Relaxed structures from a DFT study of HCl adsorbed on fluorinated β-Ga2O3(010), with 2.9 terminal F and 8.7 bridging F per nm²

They can include metastable forms and reference structures, such as a clean host or a free molecule. Learned potentials proposed many of the starting structures, and made any amorphous part.

A slab (ClF32Ga48HO56), relaxed in r2SCAN+rVV10 with the first 48 atoms held:
138
Lattice="11.595 0 0 -2.9132 11.8541 0 0 0 27" pbc="T T F"
F 0.421 1.846 5.002
F 6.207 1.847 5.006
F 2.45 10.017 5.001
F 8.243 10.016 5
F 1.438 5.93 5.186
F 7.235 5.929 5.186
F 4.337 5.929 5.371
F 10.134 5.93 5.371
Ga 0.072 5.023 6.224
Ga 5.868 5.022 6.224
Ga 2.802 6.839 6.224
Ga 8.6 6.838 6.224
F 1.545 0.019 6.572
F 7.342 0.02 6.572
Ga 1.179 1.976 6.566
Ga 6.975 1.976 6.567
O 1.456 3.825 6.609
F 4.438 3.794 6.647
O 7.253 3.825 6.608
F 10.237 3.793 6.646
O 1.418 8.035 6.608
O 7.216 8.034 6.609
F -1.565 8.067 6.646
F 4.232 8.066 6.645
Ga 1.692 9.885 6.566
Ga 7.489 9.884 6.566
F 1.327 11.842 6.574
F 7.125 11.844 6.573
O 0.003 5.939 7.832
O 2.871 5.923 7.832
O 5.801 5.938 7.832
O 8.669 5.922 7.832
O 2.711 2.022 7.922
O 8.508 2.022 7.923
Ga 2.882 4.02 7.894
Ga 8.68 4.019 7.893
Ga -0.009 7.841 7.893
Ga 5.79 7.84 7.894
O 0.161 9.838 7.921
O 5.959 9.839 7.92
Ga 4.268 1.071 8.055
Ga 10.066 1.071 8.054
O 0.104 1.823 8.086
O 5.9 1.823 8.087
O 2.77 10.037 8.085
O 8.567 10.038 8.085
Ga -1.396 10.79 8.053
Ga 4.402 10.79 8.053
Ga -0.035 4.848 9.318
Ga 5.769 4.844 9.315
Ga 2.905 7.017 9.317
Ga 8.712 7.011 9.322
O 4.162 3.967 9.368
O 9.957 3.968 9.372
O -1.282 7.9 9.374
O 4.513 7.892 9.374
O 1.54 3.847 9.467
O 7.335 3.841 9.469
O 1.34 8.026 9.473
O 7.134 8.007 9.466
O 4.264 0.081 9.617
O 10.066 0.056 9.586
Ga 7.132 1.85 9.566
Ga 1.344 1.854 9.563
Ga 1.53 10.023 9.57
Ga 7.33 10 9.559
O -1.393 11.8 9.585
O 4.412 11.795 9.586
O 0.066 5.888 10.845
Ga 2.988 4.076 10.868
Ga 8.78 4.066 10.888
O 5.863 5.862 10.857
O 2.812 5.991 10.859
O 8.607 5.982 10.857
Ga -0.105 7.806 10.893
Ga 5.692 7.775 10.886
O 2.795 2.087 11.005
O 8.591 2.079 10.977
O 0.086 9.793 10.993
O 5.883 9.764 10.983
Ga 10.161 1.077 11.128
O 5.97 1.948 11.088
O 0.171 1.961 11.077
O 2.686 9.939 11.098
O 8.504 9.884 11.075
Ga -1.493 10.778 11.124
Ga 4.315 10.776 11.129
Ga 4.364 1.067 11.205
O 4.222 4.122 12.369
O 10.022 4.115 12.361
Ga 5.871 4.846 12.383
Ga 0.039 4.893 12.378
Ga 2.811 7.027 12.379
Ga 8.617 6.983 12.396
O -1.347 7.729 12.367
O 4.46 7.727 12.365
O 1.592 3.933 12.493
O 7.427 3.906 12.519
O 7.058 7.929 12.527
O 1.253 7.954 12.522
O 1.457 0.009 12.614
Ga 1.442 1.906 12.561
Ga 7.251 1.892 12.566
Ga 7.228 9.938 12.554
Ga 1.435 9.995 12.606
O 4.384 11.847 12.618
O 7.225 11.839 12.613
O 4.325 0.053 12.761
F -0.104 2.146 13.801
O 8.685 2.102 13.837
F 5.73 2.153 13.782
Ga 3.056 3.995 13.796
O -0.005 9.741 13.843
F 3.004 9.663 13.763
F 8.779 9.698 13.801
O 2.835 2.17 13.885
Ga 8.952 3.945 13.88
F 0.107 5.937 13.881
F 2.784 5.919 13.872
F 5.879 5.904 13.883
F 8.579 5.906 13.881
Ga -0.268 7.901 13.882
Ga 5.54 7.88 13.879
O 5.822 9.722 13.853
Ga 10.068 0.901 14.225
Ga -1.402 10.934 14.215
Ga 4.452 10.92 14.228
Ga 4.259 0.994 14.428
F 3.039 11.746 15.1
F 8.657 11.848 15.069
F -0.147 11.833 15.27
F 5.848 11.837 15.263
F 9.702 4.093 15.449
F 4.79 7.71 15.446
F 3.731 4.264 15.511
F -1.013 7.744 15.451
H 4.08 3.283 16.029
Cl 4.554 1.926 16.534

A slab (ClF32Ga48HO56), relaxed in r2SCAN+rVV10 with the first 48 atoms held:
138
Lattice="11.595 0 0 -2.9132 11.8541 0 0 0 27" pbc="T T F"
F 0.421 1.846 5.002
F 6.207 1.847 5.006
F 2.45 10.017 5.001
F 8.243 10.016 5
F 1.438 5.93 5.186
F 7.235 5.929 5.186
F 4.337 5.929 5.371
F 10.134 5.93 5.371
Ga 0.072 5.023 6.224
Ga 5.868 5.022 6.224
Ga 2.802 6.839 6.224
Ga 8.6 6.838 6.224
F 1.545 0.019 6.572
F 7.342 0.02 6.572
Ga 1.179 1.976 6.566
Ga 6.975 1.976 6.567
O 1.456 3.825 6.609
F 4.438 3.794 6.647
O 7.253 3.825 6.608
F 10.237 3.793 6.646
O 1.418 8.035 6.608
O 7.216 8.034 6.609
F -1.565 8.067 6.646
F 4.232 8.066 6.645
Ga 1.692 9.885 6.566
Ga 7.489 9.884 6.566
F 1.327 11.842 6.574
F 7.125 11.844 6.573
O 0.003 5.939 7.832
O 2.871 5.923 7.832
O 5.801 5.938 7.832
O 8.669 5.922 7.832
O 2.711 2.022 7.922
O 8.508 2.022 7.923
Ga 2.882 4.02 7.894
Ga 8.68 4.019 7.893
Ga -0.009 7.841 7.893
Ga 5.79 7.84 7.894
O 0.161 9.838 7.921
O 5.959 9.839 7.92
Ga 4.268 1.071 8.055
Ga 10.066 1.071 8.054
O 0.104 1.823 8.086
O 5.9 1.823 8.087
O 2.77 10.037 8.085
O 8.567 10.038 8.085
Ga -1.396 10.79 8.053
Ga 4.402 10.79 8.053
Ga -0.035 4.849 9.322
Ga 5.766 4.853 9.326
Ga 2.911 7.003 9.335
Ga 8.703 7.018 9.311
O 4.156 3.98 9.379
O 9.96 3.962 9.371
O -1.284 7.894 9.367
O 4.516 7.884 9.381
O 7.336 3.845 9.47
O 1.539 3.852 9.475
O 1.337 8.012 9.469
O 7.131 8.013 9.47
O 4.263 0.062 9.59
O 10.059 0.061 9.587
Ga 1.342 1.859 9.563
Ga 7.136 1.856 9.562
Ga 1.535 10.005 9.561
Ga 7.324 10.001 9.559
O -1.389 11.8 9.588
O 4.402 11.799 9.588
O 8.612 5.979 10.841
Ga 2.986 4.088 10.897
Ga 8.788 4.07 10.886
O 0.064 5.871 10.866
O 5.871 5.868 10.87
O 2.808 6.002 10.891
Ga -0.102 7.783 10.874
Ga 5.676 7.783 10.915
O 2.788 2.091 10.987
O 8.586 2.083 10.986
O 0.083 9.777 10.991
O 5.875 9.78 10.979
Ga 4.356 1.082 11.134
Ga 10.158 1.079 11.129
O 0.17 1.956 11.081
O 5.964 1.958 11.082
O 2.701 9.894 11.08
O 8.495 9.904 11.075
Ga -1.495 10.777 11.127
Ga 4.304 10.778 11.131
O -1.363 7.762 12.325
O 4.221 4.113 12.375
O 10.027 4.107 12.367
Ga 0.059 4.873 12.406
Ga 5.852 4.868 12.409
Ga 2.843 7.019 12.438
Ga 8.603 7.004 12.356
O 4.485 7.731 12.409
O 1.602 3.906 12.543
O 7.409 3.907 12.535
O 1.256 7.947 12.538
O 7.059 7.953 12.512
O 1.464 0.009 12.621
O 7.251 0.01 12.624
Ga 1.442 1.914 12.561
Ga 7.24 1.91 12.561
Ga 1.419 9.942 12.562
Ga 7.207 9.942 12.552
O 1.399 11.844 12.625
O 7.208 11.845 12.62
F -0.117 2.127 13.818
O 2.869 2.106 13.849
F 5.683 2.139 13.809
O 8.669 2.104 13.848
F 8.593 5.915 13.831
Ga -0.314 7.906 13.847
F 2.953 9.738 13.794
F 8.785 9.727 13.788
O 5.789 9.753 13.84
Ga 3.143 3.955 13.891
Ga 8.935 3.95 13.873
F 2.731 5.889 13.884
F 5.877 5.923 13.908
F 0.047 5.976 13.896
O -0.006 9.733 13.883
Ga 5.585 7.892 13.977
Ga 4.256 0.911 14.23
Ga 10.044 0.897 14.229
Ga 4.401 10.933 14.225
Ga -1.392 10.955 14.228
F 5.784 0.003 15.085
F 8.671 11.844 15.089
F 2.886 0.001 15.269
F -1.327 7.771 15.312
F 4.412 7.818 15.293
F 5.767 11.852 15.27
F 3.901 4.083 15.459
F 9.651 4.136 15.454
H 8.587 7.718 15.578
Cl 7.326 7.781 15.961

A slab (ClF32Ga48HO56), relaxed in r2SCAN+rVV10 with the first 48 atoms held:
138
Lattice="11.595 0 0 -2.9132 11.8541 0 0 0 27" pbc="T T F"
F 0.421 1.846 5.002
F 6.207 1.847 5.006
F 2.45 10.017 5.001
F 8.243 10.016 5
F 1.438 5.93 5.186
F 7.235 5.929 5.186
F 4.337 5.929 5.371
F 10.134 5.93 5.371
Ga 0.072 5.023 6.224
Ga 5.868 5.022 6.224
Ga 2.802 6.839 6.224
Ga 8.6 6.838 6.224
F 1.545 0.019 6.572
F 7.342 0.02 6.572
Ga 1.179 1.976 6.566
Ga 6.975 1.976 6.567
O 1.456 3.825 6.609
F 4.438 3.794 6.647
O 7.253 3.825 6.608
F 10.237 3.793 6.646
O 1.418 8.035 6.608
O 7.216 8.034 6.609
F -1.565 8.067 6.646
F 4.232 8.066 6.645
Ga 1.692 9.885 6.566
Ga 7.489 9.884 6.566
F 1.327 11.842 6.574
F 7.125 11.844 6.573
O 0.003 5.939 7.832
O 2.871 5.923 7.832
O 5.801 5.938 7.832
O 8.669 5.922 7.832
O 2.711 2.022 7.922
O 8.508 2.022 7.923
Ga 2.882 4.02 7.894
Ga 8.68 4.019 7.893
Ga -0.009 7.841 7.893
Ga 5.79 7.84 7.894
O 0.161 9.838 7.921
O 5.959 9.839 7.92
Ga 4.268 1.071 8.055
Ga 10.066 1.071 8.054
O 0.104 1.823 8.086
O 5.9 1.823 8.087
O 2.77 10.037 8.085
O 8.567 10.038 8.085
Ga -1.396 10.79 8.053
Ga 4.402 10.79 8.053
Ga -0.041 4.849 9.32
Ga 5.76 4.843 9.317
Ga 2.909 7.016 9.319
Ga 8.713 7.014 9.318
O 4.153 3.967 9.376
O 9.954 3.959 9.371
O -1.281 7.903 9.372
O 4.516 7.895 9.375
O 7.326 3.831 9.474
O 1.538 3.854 9.464
O 1.347 8.034 9.478
O 7.132 8.006 9.461
Ga 7.324 9.996 9.549
O 10.064 0.05 9.576
O 4.261 0.081 9.614
Ga 7.133 1.841 9.571
Ga 1.346 1.864 9.554
Ga 1.539 10.025 9.575
O -1.393 11.809 9.575
O 4.413 11.783 9.604
O 0.067 5.896 10.843
O 8.612 5.967 10.838
Ga 2.972 4.088 10.89
Ga 8.776 4.052 10.889
O 5.85 5.854 10.865
O 2.819 6.007 10.867
Ga -0.102 7.81 10.889
Ga 5.696 7.769 10.887
O 2.782 2.086 10.996
O 8.584 2.064 10.986
O 0.087 9.798 10.991
O 5.887 9.771 10.994
O 8.519 9.874 11.049
Ga 10.158 1.071 11.113
O 5.985 1.897 11.106
O 0.153 1.979 11.056
O 2.684 9.967 11.121
Ga -1.489 10.789 11.109
Ga 4.35 1.075 11.194
Ga 4.32 10.788 11.17
O 4.213 4.093 12.366
O 10.017 4.132 12.361
Ga 5.855 4.817 12.383
Ga 0.044 4.9 12.381
Ga 2.819 7.036 12.39
Ga 8.639 6.957 12.378
O -1.337 7.732 12.362
O 4.456 7.779 12.371
Ga 1.409 1.934 12.533
O 7.417 3.892 12.522
O 1.601 3.957 12.482
O 7.073 7.889 12.472
O 1.271 7.987 12.542
Ga 7.267 9.913 12.518
O 1.424 0.02 12.593
Ga 7.24 1.868 12.6
Ga 1.416 10.009 12.607
O 7.216 11.827 12.59
O 4.384 11.799 12.732
O 4.276 0.066 12.759
F 5.708 2.071 13.778
O 8.683 2.107 13.836
F -0.119 2.172 13.781
F 8.785 9.656 13.777
O -0.017 9.763 13.849
O 2.734 2.195 13.875
Ga 3.099 4.021 13.868
Ga 8.944 3.952 13.88
F 5.895 5.896 13.879
F 8.577 5.91 13.881
F 0.103 5.956 13.878
F 2.781 5.952 13.876
Ga 5.587 7.815 13.863
Ga -0.265 7.915 13.885
O 5.97 9.641 13.884
F 2.958 9.864 13.858
Ga 10.085 0.924 14.185
Ga -1.456 10.923 14.187
Ga 4.626 10.781 14.28
Ga 4.06 1.044 14.36
F 8.611 11.832 15.034
F 5.921 11.852 15.245
F 2.586 0.028 15.273
F 3.935 4.102 15.4
F 9.697 4.093 15.446
F -1.028 7.762 15.445
F 4.715 7.768 15.378
F 3.847 10.718 16.039
H 3.162 11.469 16.206
Cl 5.041 0.966 16.343
